Relaxed structures from a DFT study of a vacancy of N in free-standing monolayer h-BN

They can include metastable forms and reference structures, such as a clean host or a free molecule. Learned potentials proposed many of the starting structures, and made any amorphous part.

A slab (B81N80, charge +2, net moment 1 μB), relaxed in r2SCAN+rVV10:
161
Lattice="22.4948 0 0 -11.2474 19.4811 0 0 0 16" pbc="T T F"
B 0 0.009 8.016
B 4.997 0.003 8.026
B 7.495 0.002 8.029
B 9.998 0 8.028
B 12.497 0 8.027
B 15 0.002 8.031
B 17.499 0.003 8.034
N 2.457 1.439 8.019
N 4.981 1.444 8.026
N 7.49 1.444 8.03
N 9.995 1.444 8.028
N 12.5 1.444 8.026
N 15.005 1.444 8.029
N 17.515 1.444 8.031
N 20.039 1.439 8.025
B -1.241 2.159 8.013
B 1.242 2.16 8.011
B 3.74 2.169 8.02
B 6.243 2.165 8.027
B 8.744 2.164 8.029
B 11.248 2.166 8.026
B 13.751 2.164 8.024
B 16.253 2.165 8.025
B 18.756 2.169 8.023
N -1.225 3.571 7.997
N 1.226 3.572 7.999
N 3.738 3.601 8.011
N 6.242 3.606 8.022
N 8.746 3.607 8.027
N 11.248 3.607 8.023
N 13.75 3.607 8.016
N 16.253 3.606 8.013
N 18.758 3.6 8.007
B 0 4.335 7.99
B 2.499 4.318 7.998
B 4.998 4.329 8.012
B 7.497 4.33 8.022
B 9.998 4.328 8.022
B 12.497 4.328 8.015
B 14.998 4.33 8.008
B 17.497 4.328 8.002
B 19.997 4.318 7.994
N -2.491 5.755 7.979
N 0 5.759 7.977
N 2.492 5.756 7.986
N 4.995 5.767 8.001
N 7.496 5.771 8.013
N 9.997 5.772 8.015
N 12.498 5.772 8.006
N 14.999 5.77 7.995
N 17.5 5.767 7.986
B -3.747 6.488 7.977
B -1.251 6.49 7.972
B 1.251 6.49 7.975
B 3.747 6.488 7.987
B 6.249 6.492 8.002
B 8.747 6.493 8.009
B 11.248 6.495 8.005
B 13.749 6.493 7.995
B 16.246 6.491 7.985
N -3.746 7.929 7.97
N -1.249 7.928 7.966
N 1.249 7.928 7.968
N 3.746 7.929 7.977
N 6.247 7.935 7.99
N 8.747 7.936 7.997
N 11.248 7.937 7.993
N 13.748 7.936 7.984
N 16.248 7.934 7.975
B -4.997 8.655 7.971
B -2.5 8.654 7.968
B 0 8.655 7.967
B 2.5 8.654 7.971
B 4.997 8.655 7.98
B 7.498 8.659 7.988
B 9.999 8.658 7.989
B 12.496 8.658 7.984
B 14.997 8.659 7.976
N -4.998 10.099 7.973
N -2.499 10.097 7.973
N 0 10.096 7.972
N 2.499 10.098 7.971
N 4.999 10.099 7.974
N 7.498 10.101 7.979
N 9.998 10.102 7.979
N 12.497 10.102 7.976
N 14.997 10.101 7.973
B -6.25 10.822 7.975
B -3.749 10.823 7.978
B -1.249 10.82 7.978
B 1.249 10.82 7.976
B 3.749 10.823 7.975
B 6.25 10.822 7.976
B 8.747 10.823 7.977
B 11.248 10.825 7.975
B 13.748 10.823 7.974
N -6.251 12.267 7.983
N -3.75 12.265 7.99
N -1.25 12.264 7.992
N 1.25 12.264 7.987
N 3.75 12.265 7.981
N 6.251 12.268 7.977
N 8.749 12.269 7.975
N 11.248 12.269 7.974
N 13.746 12.268 7.976
B -7.5 12.991 7.984
B -4.999 12.987 7.993
B -2.501 12.986 7.999
B 0 12.988 7.997
B 2.501 12.986 7.99
B 4.999 12.987 7.984
B 7.501 12.991 7.98
B 10 12.989 7.977
B 12.496 12.989 7.977
N -7.504 14.437 7.993
N -5.002 14.432 8.005
N -2.501 14.431 8.012
N 0 14.43 8.01
N 2.501 14.431 8.002
N 5.002 14.433 7.995
N 7.504 14.437 7.989
N 10 14.437 7.984
N 12.495 14.437 7.984
B -8.752 15.157 7.994
B -6.253 15.153 8.004
B -3.751 15.154 8.014
B -1.249 15.151 8.016
B 1.249 15.151 8.012
B 3.752 15.154 8.005
B 6.253 15.153 8
B 8.752 15.157 7.993
B 11.248 15.153 7.989
N -8.759 16.61 8.004
N -6.256 16.6 8.014
N -3.754 16.597 8.022
N -1.251 16.596 8.024
N 1.251 16.596 8.02
N 3.754 16.598 8.017
N 6.256 16.6 8.015
N 8.759 16.61 8.008
N 11.248 16.609 8
B -7.502 17.317 8.014
B -5.001 17.318 8.022
B -2.502 17.317 8.025
B 0 17.318 8.024
B 2.503 17.317 8.022
B 5.002 17.318 8.022
B 7.502 17.317 8.019
B 10.007 17.323 8.009
B 12.488 17.323 8.006
N -10.016 18.799 8.014
N -7.509 18.766 8.021
N -5.006 18.763 8.027
N -2.503 18.761 8.028
N 0 18.761 8.027
N 2.503 18.761 8.028
N 5.007 18.763 8.032
N 7.51 18.766 8.031
N 10.017 18.799 8.019
B -8.742 19.478 8.019
B 8.743 19.478 8.027

A slab (B81N80, charge +1), relaxed in r2SCAN+rVV10:
161
Lattice="22.4948 0 0 -11.2474 19.4811 0 0 0 16" pbc="T T F"
B 0 0.008 8.016
B 4.998 0.003 8
B 7.497 0.002 7.991
B 9.997 0.001 7.989
B 12.498 0.001 7.998
B 14.998 0.002 8.009
B 17.497 0.003 8.016
N 2.456 1.439 8.009
N 4.98 1.445 7.998
N 7.49 1.445 7.989
N 9.995 1.444 7.989
N 12.5 1.444 7.998
N 15.005 1.445 8.009
N 17.515 1.445 8.016
N 20.039 1.439 8.018
B -1.243 2.161 8.017
B 1.243 2.161 8.012
B 3.741 2.169 8.002
B 6.244 2.166 7.992
B 8.746 2.166 7.987
B 11.248 2.166 7.992
B 13.749 2.166 8.003
B 16.251 2.166 8.013
B 18.754 2.169 8.018
N -1.225 3.571 8.017
N 1.225 3.571 8.011
N 3.737 3.6 8
N 6.242 3.606 7.989
N 8.745 3.608 7.985
N 11.248 3.608 7.99
N 13.75 3.608 8.002
N 16.254 3.606 8.012
N 18.758 3.6 8.017
B 0 4.335 8.014
B 2.499 4.32 8.005
B 5 4.33 7.993
B 7.498 4.33 7.985
B 9.998 4.33 7.985
B 12.497 4.33 7.995
B 14.997 4.33 8.007
B 17.495 4.33 8.015
B 19.996 4.319 8.017
N -2.491 5.755 8.016
N 0 5.759 8.012
N 2.492 5.755 8.003
N 4.994 5.767 7.991
N 7.496 5.771 7.983
N 9.997 5.772 7.984
N 12.498 5.772 7.993
N 14.999 5.771 8.005
N 17.501 5.767 8.013
B -3.748 6.488 8.014
B -1.251 6.492 8.013
B 1.252 6.492 8.006
B 3.749 6.488 7.995
B 6.249 6.493 7.985
B 8.749 6.494 7.982
B 11.248 6.494 7.987
B 13.747 6.494 7.998
B 16.246 6.493 8.008
N -3.746 7.928 8.01
N -1.249 7.927 8.009
N 1.249 7.927 8.002
N 3.747 7.928 7.993
N 6.247 7.934 7.985
N 8.747 7.936 7.983
N 11.248 7.937 7.988
N 13.748 7.936 7.997
N 16.248 7.934 8.006
B -4.999 8.656 8.007
B -2.5 8.656 8.008
B 0 8.655 8.003
B 2.501 8.656 7.996
B 4.999 8.656 7.988
B 7.499 8.658 7.984
B 9.998 8.658 7.986
B 12.497 8.658 7.993
B 14.996 8.658 8.002
N -4.999 10.098 8.004
N -2.499 10.096 8.002
N 0 10.095 7.999
N 2.5 10.096 7.993
N 4.999 10.098 7.989
N 7.499 10.101 7.987
N 9.998 10.102 7.989
N 12.497 10.102 7.995
N 14.996 10.101 8.001
B -6.249 10.822 8.002
B -3.75 10.821 8.001
B -1.25 10.821 7.998
B 1.25 10.821 7.994
B 3.75 10.821 7.991
B 6.25 10.822 7.99
B 8.749 10.822 7.991
B 11.248 10.822 7.995
B 13.746 10.822 8
N -6.251 12.267 8.002
N -3.751 12.265 7.998
N -1.25 12.263 7.994
N 1.25 12.263 7.992
N 3.751 12.265 7.993
N 6.251 12.267 7.995
N 8.75 12.269 7.997
N 11.248 12.269 8.001
N 13.745 12.268 8.003
B -7.5 12.988 8.004
B -5 12.987 7.999
B -2.5 12.987 7.994
B 0 12.987 7.992
B 2.501 12.987 7.993
B 5.001 12.987 7.996
B 7.501 12.988 7.999
B 9.999 12.987 8.002
B 12.497 12.987 8.004
N -7.504 14.437 8.005
N -5.003 14.433 7.998
N -2.502 14.431 7.991
N 0 14.43 7.99
N 2.502 14.431 7.995
N 5.003 14.433 8.001
N 7.504 14.437 8.006
N 10 14.437 8.009
N 12.495 14.437 8.009
B -8.752 15.155 8.009
B -6.251 15.152 8.002
B -3.751 15.152 7.993
B -1.25 15.152 7.99
B 1.25 15.152 7.993
B 3.751 15.152 8
B 6.251 15.152 8.006
B 8.752 15.155 8.01
B 11.248 15.151 8.011
N -8.759 16.611 8.011
N -6.256 16.6 8.002
N -3.754 16.598 7.992
N -1.251 16.597 7.989
N 1.252 16.597 7.995
N 3.754 16.598 8.004
N 6.257 16.6 8.011
N 8.759 16.611 8.014
N 11.248 16.609 8.015
B -7.501 17.316 8.007
B -5.001 17.318 7.996
B -2.501 17.318 7.99
B 0 17.318 7.992
B 2.501 17.318 8.001
B 5.001 17.318 8.01
B 7.501 17.316 8.014
B 10.006 17.321 8.016
B 12.489 17.321 8.014
N -10.016 18.799 8.015
N -7.51 18.766 8.006
N -5.007 18.764 7.995
N -2.503 18.762 7.989
N 0 18.761 7.992
N 2.504 18.762 8.003
N 5.007 18.764 8.012
N 7.51 18.766 8.017
N 10.017 18.799 8.017
B -8.742 19.478 8.01
B 8.743 19.478 8.018

A slab (B81N80, net moment 1 μB), relaxed in r2SCAN+rVV10:
161
Lattice="22.4948 0 0 -11.2474 19.4811 0 0 0 16" pbc="T T F"
B 1.235 2.155 7.729
N 2.473 1.447 7.906
B 3.735 2.168 7.939
N 1.24 3.58 7.902
N 3.746 3.606 7.905
B 2.495 4.314 7.935
B 4.998 4.329 7.944
B 12.495 -0.001 8.043
N 4.985 1.449 8.009
N 7.492 1.446 8.036
N 9.996 1.444 8.048
N 12.5 1.443 8.049
N 15.005 1.441 8.045
N 17.514 1.436 8.039
B 6.241 2.167 8.003
B 8.746 2.166 8.033
N 6.248 3.609 7.97
N 8.75 3.61 8.02
B 7.5 4.331 7.995
B 10.002 4.331 8.044
N 2.498 5.757 8.001
N 5 5.77 7.965
N 7.502 5.774 7.999
B 3.748 6.486 7.995
B 6.251 6.494 7.991
B 8.753 6.496 8.033
N 3.749 7.929 8.026
N 6.251 7.937 8.012
N 8.753 7.94 8.049
B 4.999 8.655 8.023
B 7.502 8.661 8.036
N 5 10.099 8.035
N 7.502 10.105 8.048
B 6.25 10.824 8.039
N 3.747 12.262 8.047
N 6.25 12.268 8.037
B 4.997 12.985 8.032
N 2.494 14.426 8.05
N 4.996 14.428 8.016
N 7.501 14.439 8.035
B 3.745 15.149 8.022
B 6.246 15.151 8.01
N 3.744 16.592 8.007
N 6.244 16.593 7.987
N 8.752 16.615 8.032
B 2.494 17.314 8.026
B 4.994 17.314 7.991
B 7.493 17.315 7.993
N 2.496 18.758 8.024
N 4.995 18.757 7.992
N 7.488 18.753 7.982
B 3.747 19.479 8.018
B 6.245 19.477 7.998
B 8.729 19.47 8.022
B 2.477 0.027 8.108
B 4.984 0.009 8.088
B 7.49 0.003 8.078
B 9.993 0.001 8.064
N 20.033 1.419 8.06
B 18.778 2.147 8.089
B 11.249 2.165 8.051
B 13.754 2.162 8.062
B 16.262 2.157 8.07
N 11.253 3.609 8.059
N 13.757 3.606 8.092
N 16.264 3.599 8.129
B 0.012 4.295 8.104
B 12.505 4.328 8.088
B 15.011 4.323 8.132
N 0.008 5.742 8.146
N 10.004 5.775 8.054
N 12.506 5.772 8.113
B 1.25 6.476 8.079
B 11.255 6.496 8.093
N 1.25 7.921 8.104
N 11.254 7.94 8.114
B 2.498 8.649 8.067
B 10.003 8.663 8.09
N 2.498 10.093 8.077
N 10.002 10.108 8.106
B 1.247 10.814 8.113
B 3.747 10.818 8.052
B 8.752 10.83 8.078
N 1.246 12.259 8.103
N 8.752 12.275 8.082
B -0.005 12.982 8.132
B 2.495 12.982 8.065
B 7.5 12.994 8.05
B 10 13.003 8.123
N -0.006 14.427 8.113
N 9.999 14.45 8.12
B 1.244 15.148 8.071
B -1.256 15.15 8.136
B 8.75 15.169 8.061
N -1.257 16.595 8.11
N 1.244 16.592 8.054
B -2.508 17.318 8.123
B -0.006 17.315 8.073
B 9.999 17.354 8.082
N -5.011 18.768 8.114
N -2.507 18.762 8.088
N -0.005 18.759 8.058
N 9.996 18.805 8.055
B -0.069 0.157 8.217
B -1.15 2.027 8.222
N 18.775 3.581 8.188
B -2.451 4.262 8.241
B 17.52 4.31 8.185
N 15.009 5.766 8.173
N 17.514 5.753 8.232
B -1.236 6.465 8.219
B 13.757 6.492 8.158
B 16.262 6.482 8.218
N -1.243 7.914 8.221
N 13.754 7.937 8.186
N 16.256 7.928 8.245
B -2.492 8.641 8.247
B 0.002 8.643 8.164
B 12.504 8.662 8.162
B 15.005 8.656 8.228
N -2.498 10.089 8.24
N -0.001 10.089 8.161
N 12.501 10.108 8.183
N 14.999 10.103 8.247
B -1.25 10.813 8.197
B 11.251 10.833 8.152
B 13.749 10.831 8.226
N -3.753 12.263 8.246
N -1.254 12.259 8.181
N 11.249 12.279 8.167
N 13.744 12.279 8.243
B -2.504 12.985 8.206
B 12.495 13.007 8.214
N -5.009 14.438 8.244
N -2.507 14.43 8.184
N 12.489 14.456 8.228
B -3.757 15.156 8.202
B 11.243 15.182 8.179
N -6.265 16.612 8.227
N -3.76 16.6 8.169
N 11.239 16.634 8.183
B -7.516 17.342 8.223
B -5.011 17.325 8.173
B -10.032 17.392 8.239
N -7.52 18.782 8.152
N -1.185 3.505 8.251
N -2.471 5.721 8.255
B -3.724 6.46 8.255
N -3.736 7.911 8.266
B -4.987 8.644 8.264
N -4.996 10.093 8.271
B -6.246 10.824 8.266
B -3.747 10.816 8.256
N -6.254 12.273 8.271
B -7.504 13.004 8.264
B -5.003 12.992 8.257
N -7.513 14.454 8.267
B -8.765 15.19 8.255
B -6.259 15.167 8.251
N -8.778 16.645 8.256
N -10.054 18.866 8.251

A slab (B81N80, net moment 1 μB), relaxed in HSE06:
161
Lattice="22.4557 0 0 -11.2278 19.4472 0 0 0 16" pbc="T T F"
B 1.225 2.148 7.749
N 2.463 1.445 7.912
B 3.726 2.164 7.943
N 1.236 3.572 7.912
N 3.738 3.599 7.914
B 2.489 4.306 7.944
B 12.473 -0.001 8.037
N 4.975 1.446 8.007
N 7.478 1.444 8.032
N 9.979 1.442 8.042
N 12.479 1.44 8.042
N 14.98 1.438 8.035
N 17.486 1.434 8.029
B 6.229 2.163 8.003
B 8.73 2.162 8.03
B 11.23 2.161 8.045
N 6.236 3.603 7.976
N 8.734 3.603 8.021
B 4.988 4.321 7.953
B 7.486 4.323 8
B 9.984 4.323 8.042
N 2.492 5.746 8.01
N 4.99 5.76 7.978
N 7.488 5.764 8.008
B 3.74 6.474 8.007
B 6.239 6.482 8.003
B 8.737 6.485 8.039
N 3.742 7.915 8.038
N 6.24 7.923 8.025
B 4.99 8.64 8.037
B 7.488 8.646 8.047
N 4.991 10.082 8.049
N 6.239 12.247 8.049
B 4.989 12.963 8.043
N 4.988 14.404 8.025
N 7.488 14.414 8.041
B 3.739 15.123 8.027
B 6.236 15.126 8.016
N 3.738 16.564 8.009
N 6.234 16.565 7.99
N 8.738 16.587 8.034
B 2.491 17.284 8.025
B 4.986 17.284 7.991
B 7.481 17.286 7.995
N 2.493 18.726 8.02
N 4.987 18.725 7.988
N 7.477 18.722 7.98
B 3.742 19.445 8.012
B 6.235 19.444 7.992
B 8.717 19.438 8.021
B 2.471 0.026 8.108
B 4.974 0.009 8.08
B 7.476 0.003 8.069
B 9.975 0.001 8.057
N 20.002 1.418 8.053
B 18.748 2.143 8.079
B 13.731 2.159 8.052
B 16.235 2.154 8.058
N 11.233 3.602 8.053
N 13.733 3.599 8.08
N 16.236 3.593 8.113
B 0.01 4.288 8.109
B 12.484 4.321 8.079
B 14.985 4.315 8.116
N 0.008 5.732 8.148
N 9.985 5.764 8.055
N 12.484 5.762 8.103
B 1.247 6.465 8.084
B 11.235 6.484 8.089
B 13.733 6.48 8.142
N 1.248 7.908 8.108
N 8.737 7.926 8.057
N 11.234 7.926 8.11
B 2.494 8.634 8.076
B 9.985 8.648 8.091
B 12.482 8.647 8.149
N 2.494 10.076 8.085
N 7.489 10.087 8.059
N 9.985 10.091 8.107
B 1.245 10.796 8.116
B 3.741 10.799 8.064
B 6.239 10.806 8.052
B 8.736 10.811 8.084
B 11.231 10.814 8.145
N 1.244 12.238 8.106
N 3.741 12.241 8.058
N 8.736 12.254 8.086
B -0.004 12.96 8.128
B 2.491 12.96 8.072
B 7.487 12.972 8.058
B 9.982 12.98 8.121
N -0.006 14.402 8.108
N 2.491 14.402 8.055
N 9.982 14.425 8.118
B -1.254 15.124 8.126
B 1.242 15.123 8.071
B 8.735 15.144 8.063
N -1.255 16.566 8.101
N 1.242 16.564 8.052
B -2.503 17.288 8.11
B -0.006 17.285 8.068
B 9.983 17.325 8.083
N -7.508 18.749 8.144
N -5.003 18.735 8.102
N -2.503 18.73 8.078
N -0.004 18.727 8.052
N 9.981 18.774 8.057
B -0.067 0.16 8.22
B -1.142 2.023 8.217
N 18.743 3.575 8.176
B -2.446 4.254 8.233
B 17.49 4.303 8.169
N -2.467 5.711 8.244
N 17.484 5.743 8.212
N 14.983 5.756 8.154
B -3.718 6.449 8.236
B -1.235 6.455 8.212
B 16.234 6.471 8.196
N -3.73 7.898 8.241
N -1.241 7.901 8.21
N 13.73 7.923 8.167
N 16.228 7.914 8.216
B -4.978 8.629 8.234
B -2.488 8.626 8.228
B 0.001 8.628 8.16
B 14.979 8.641 8.201
N -4.987 10.076 8.236
N -2.494 10.071 8.218
N -0.001 10.072 8.156
N 12.479 10.09 8.168
N 14.973 10.085 8.216
B -6.235 10.805 8.231
B -3.741 10.798 8.226
B -1.248 10.795 8.183
B 13.725 10.812 8.201
N -3.747 12.242 8.216
N -1.251 12.238 8.168
N -6.243 12.251 8.236
N 11.229 12.258 8.158
N 13.72 12.257 8.217
B -7.491 12.982 8.233
B -4.995 12.969 8.225
B -2.499 12.962 8.185
B 12.473 12.984 8.198
N -7.5 14.429 8.24
N -5 14.413 8.215
N -2.502 14.405 8.166
N 12.468 14.43 8.213
B -6.249 15.14 8.225
B -3.751 15.129 8.18
B -8.749 15.164 8.236
B 11.224 15.156 8.172
N -8.763 16.616 8.243
N -6.254 16.583 8.206
N -3.753 16.571 8.151
N 11.22 16.605 8.179
B -7.503 17.311 8.209
B -5.002 17.295 8.155
B -10.014 17.362 8.234
N -1.184 3.499 8.251
N -10.037 18.833 8.251

A slab (B81N80, charge -1), relaxed in r2SCAN+rVV10:
161
Lattice="22.4948 0 0 -11.2474 19.4811 0 0 0 16" pbc="T T F"
B 22.386 0.171 7.593
N -1.156 3.506 7.725
N -2.458 5.717 7.744
B -1.232 6.472 7.729
N -1.242 7.929 7.738
N 11.233 16.625 7.727
B -10.042 17.407 7.719
N -10.069 18.866 7.696
B -2.405 4.233 7.808
B 0.011 4.314 7.837
N 0.014 5.769 7.764
B -3.705 6.447 7.802
N -3.73 7.909 7.777
N 1.253 7.937 7.845
B -4.979 8.638 7.814
B -2.489 8.645 7.761
B 0.003 8.652 7.796
N -4.993 10.092 7.805
N -2.498 10.098 7.79
N 0 10.103 7.832
N 15.003 10.096 7.843
B -6.244 10.822 7.818
B -3.747 10.821 7.809
B -1.251 10.823 7.831
B 13.752 10.825 7.844
N -6.254 12.273 7.813
N -3.755 12.27 7.843
N 11.248 12.271 7.839
N 13.745 12.273 7.803
B -7.506 13.006 7.801
B -5.007 12.998 7.843
B 12.495 13.005 7.795
N 9.996 14.443 7.841
N -7.516 14.456 7.799
N 12.488 14.45 7.752
B -8.77 15.197 7.768
B 11.24 15.184 7.767
N -8.784 16.647 7.771
N 17.533 5.74 7.902
B 1.25 6.485 7.863
B 16.282 6.467 7.931
N 16.265 7.918 7.869
B 15.014 8.646 7.887
B 2.497 8.656 7.914
N 2.498 10.103 7.919
N 10.003 10.1 7.947
N 12.503 10.099 7.89
B 1.247 10.824 7.896
B 11.252 10.826 7.891
N -1.256 12.27 7.886
N 1.245 12.27 7.944
N 8.75 12.269 7.923
B -2.507 12.994 7.892
B -0.006 12.991 7.947
B 9.999 13 7.866
N -5.014 14.445 7.881
B -6.268 15.177 7.861
B 8.749 15.168 7.934
N -6.277 16.62 7.919
B -7.537 17.358 7.891
B 9.994 17.353 7.869
N 9.987 18.783 7.89
B 2.416 0.048 8.012
B -0.91 1.971 8.007
N 18.815 3.568 8.014
B 17.564 4.29 8.019
N 2.493 5.766 7.994
N 15.024 5.757 8.026
B 3.736 6.485 8.043
B 13.771 6.48 8.026
N 3.747 7.934 7.985
N 11.257 7.931 8.017
N 13.761 7.927 7.953
B 4.995 8.654 8.01
B 7.498 8.654 8.037
B 10.003 8.655 8.008
B 12.509 8.653 7.953
N 4.998 10.101 7.984
N 7.501 10.1 7.991
B 3.747 10.823 7.963
B 6.249 10.823 7.986
B 8.751 10.825 7.953
N 3.747 12.268 7.989
N 6.249 12.267 7.985
B 2.495 12.99 7.997
B 4.998 12.989 8.011
B 7.5 12.993 7.964
N -2.512 14.439 7.956
N -0.009 14.435 8.016
N 7.499 14.434 7.987
B -3.765 15.165 7.954
B -1.261 15.159 8.024
N -3.77 16.607 8.031
N 8.75 16.604 7.982
B -5.029 17.334 8.028
N -7.555 18.792 8.018
B 4.943 0.013 8.149
N 1.224 3.605 8.097
N 16.293 3.592 8.14
B 2.465 4.314 8.117
B 15.038 4.311 8.118
N 4.987 5.767 8.146
N 10.003 5.768 8.144
N 12.513 5.765 8.097
B 6.238 6.487 8.127
B 8.747 6.488 8.126
B 11.258 6.486 8.087
N 6.247 7.933 8.059
N 8.751 7.933 8.06
N 2.494 14.433 8.059
N 4.997 14.431 8.059
B 1.243 15.156 8.075
B 3.748 15.154 8.099
B 6.25 15.155 8.062
N -1.263 16.601 8.098
N 1.243 16.598 8.146
N 6.25 16.592 8.137
B -2.519 17.324 8.105
B 7.506 17.32 8.117
N -5.036 18.772 8.134
B 7.466 0.004 8.193
B 9.984 0.001 8.214
B 12.5 -0.001 8.238
B 20.016 -0.002 8.156
N 7.467 1.446 8.248
N 9.989 1.445 8.243
N 12.508 1.443 8.247
B 16.31 2.149 8.23
B 18.878 2.13 8.21
B 8.727 2.162 8.247
B 11.251 2.161 8.236
B 13.775 2.157 8.233
N 8.74 3.606 8.237
N 11.255 3.605 8.209
N 13.772 3.601 8.183
B 4.966 4.32 8.234
B 7.481 4.323 8.228
B 9.998 4.323 8.199
B 12.516 4.32 8.165
N 7.493 5.769 8.172
N 3.748 16.595 8.172
B -0.009 17.32 8.155
B 2.5 17.318 8.192
B 5.006 17.317 8.201
N 7.51 18.749 8.225
N -2.52 18.766 8.178
N -0.007 18.763 8.21
N 2.504 18.76 8.243
N 4.934 1.45 8.259
N 15.031 1.44 8.26
N 17.567 1.434 8.275
N 20.134 1.411 8.283
N 2.368 1.453 8.319
B 3.647 2.159 8.296
B 6.197 2.162 8.265
N 3.714 3.606 8.271
N 6.226 3.606 8.267
N 5.011 18.756 8.271
B 3.767 19.478 8.266
B 6.278 19.476 8.277
B 1.042 2.176 8.407

A slab (B81N80, charge -1), relaxed in HSE06:
161
Lattice="22.4557 0 0 -11.2278 19.4472 0 0 0 16" pbc="T T F"
B 22.34 0.176 7.597
N -1.15 3.494 7.713
N -2.451 5.704 7.724
B -1.229 6.459 7.717
N -3.722 7.894 7.741
N -1.239 7.914 7.721
B -2.484 8.629 7.731
N 12.465 14.426 7.735
B -8.756 15.173 7.739
N -8.772 16.62 7.745
N 11.212 16.598 7.729
B -10.027 17.38 7.706
N -10.057 18.838 7.682
B -2.397 4.222 7.792
B 0.01 4.303 7.837
N 0.015 5.757 7.764
B -3.697 6.433 7.773
N 16.237 7.904 7.825
B -4.97 8.622 7.77
B 0.003 8.637 7.79
B 14.988 8.631 7.845
N -4.985 10.074 7.755
N -2.494 10.08 7.755
N 0 10.085 7.822
N 14.977 10.078 7.796
B -6.233 10.803 7.767
B -3.741 10.802 7.763
B -1.249 10.804 7.807
B 13.728 10.807 7.807
N -3.749 12.249 7.794
N -6.244 12.252 7.76
N 11.229 12.251 7.831
N 13.72 12.252 7.767
B -7.493 12.985 7.757
B -4.998 12.976 7.791
B 12.472 12.983 7.775
N -7.505 14.432 7.757
N -5.006 14.421 7.831
B -6.258 15.152 7.816
B 11.219 15.159 7.766
N 17.503 5.729 7.871
B 1.248 6.473 7.871
B 16.255 6.455 7.895
N 1.251 7.923 7.85
N 13.738 7.913 7.917
B 2.493 8.64 7.927
B 12.488 8.637 7.926
N 2.494 10.086 7.933
N 9.986 10.083 7.946
N 12.482 10.082 7.864
B 1.244 10.804 7.897
B 11.233 10.808 7.879
N -1.254 12.249 7.859
N 1.242 12.248 7.944
N 8.735 12.248 7.941
B -2.503 12.971 7.853
B -0.007 12.969 7.932
B 9.981 12.978 7.874
N -2.508 14.414 7.916
N 9.978 14.418 7.853
B -3.76 15.139 7.91
N -6.268 16.593 7.879
B -7.526 17.33 7.861
B 9.976 17.324 7.879
N 9.969 18.751 7.898
B 2.408 0.05 7.996
B -0.905 1.961 7.996
N 18.785 3.56 7.997
B 17.535 4.281 7.996
N 14.998 5.746 7.994
N 2.488 5.756 8.008
B 13.747 6.469 7.994
N 3.74 7.92 8.003
N 11.237 7.918 7.999
B 4.986 8.639 8.031
B 7.485 8.64 8.05
B 9.986 8.64 8.002
N 4.989 10.083 8.01
N 7.488 10.083 8.01
B 3.74 10.804 7.985
B 6.238 10.804 8.012
B 8.736 10.806 7.966
N 3.739 12.246 8.011
N 6.238 12.246 8.016
B 2.49 12.967 8.008
B 4.989 12.967 8.039
B 7.487 12.971 7.991
N -0.009 14.411 7.999
N 7.486 14.409 8.017
B -1.26 15.133 7.995
B 8.734 15.142 7.956
N -3.765 16.579 7.99
N 8.734 16.576 8.003
B -5.021 17.304 7.99
N -7.544 18.761 7.994
B 4.933 0.013 8.125
N 1.221 3.599 8.107
N 16.266 3.586 8.119
B 2.461 4.307 8.127
B 12.495 4.313 8.142
B 15.013 4.303 8.093
N 9.986 5.758 8.131
N 12.492 5.755 8.072
B 3.729 6.474 8.058
B 6.227 6.475 8.137
B 8.732 6.477 8.123
B 11.239 6.475 8.068
N 6.236 7.919 8.076
N 8.737 7.919 8.062
N 2.489 14.408 8.068
N 4.988 14.405 8.088
B 1.24 15.129 8.071
B 3.74 15.128 8.117
B 6.239 15.129 8.091
N -1.262 16.573 8.07
N 1.24 16.569 8.139
B -2.515 17.294 8.072
B -0.01 17.29 8.136
B 7.493 17.291 8.14
N -5.028 18.74 8.102
N -2.516 18.734 8.149
B 7.452 0.005 8.165
B 9.966 0.001 8.191
B 12.478 0 8.224
B 19.981 0 8.166
N 4.925 1.447 8.244
N 7.453 1.444 8.227
N 9.971 1.442 8.221
N 12.486 1.441 8.23
B 16.283 2.146 8.22
B 18.847 2.126 8.205
B 8.712 2.158 8.228
B 11.231 2.157 8.217
B 13.752 2.154 8.217
N 8.725 3.6 8.223
N 11.236 3.599 8.189
N 13.749 3.595 8.161
B 4.958 4.312 8.236
B 7.469 4.315 8.222
B 9.981 4.316 8.183
N 4.978 5.757 8.157
N 7.481 5.759 8.173
N 3.741 16.566 8.186
N 6.239 16.563 8.163
B 2.494 17.288 8.194
B 4.997 17.287 8.218
N -0.008 18.73 8.191
N 2.499 18.728 8.239
N 7.496 18.717 8.241
N 15.005 1.438 8.251
N 17.537 1.432 8.274
N 20.1 1.41 8.286
N 2.363 1.451 8.312
B 3.64 2.155 8.289
B 6.186 2.157 8.251
N 3.708 3.599 8.273
N 6.215 3.6 8.261
N 5.002 18.724 8.281
B 3.76 19.445 8.265
B 6.267 19.443 8.285
B 1.041 2.173 8.403
